Relaxed point defects in Sc3IrGe2Ga3 (P-62m)

Each is one defect in a periodic cell, named by the atoms that it adds and removes. Nearby atoms may have rearranged, and its site needn't be the most stable one. Unless it was free, the lattice is the bulk crystal's, which may come from another functional.

One interstitial H atom (Ga6Ge4HIr2Sc6), relaxed in r2SCAN with the lattice free:
19
Lattice="3.3311 5.7696 0 3.3311 -5.7696 0 0 0 -8.1875" pbc="T T T"
Ir 3.324 -5.739 -8.14
Sc 5.296 -2.358 -8.14
Sc 2.741 0.048 -8.14
H 3.324 1.954 -8.14
Sc 5.266 2.402 -8.14
Ga 4.128 -4.358 -6.095
Ge 3.324 -1.892 -6.103
Ga 0.786 -1.355 -6.095
Ga 5.058 0.037 -6.095
Ge 3.324 1.954 -5.952
Ir 3.324 -5.739 -4.047
Sc 1.979 -3.367 -4.047
Sc 5.273 -2.32 -4.047
Sc 2.72 0.009 -4.047
Ge 3.324 1.954 -2.142
Ga 4.128 -4.358 -1.998
Ge 3.324 -1.892 -1.99
Ga 0.786 -1.355 -1.998
Ga 5.058 0.037 -1.998
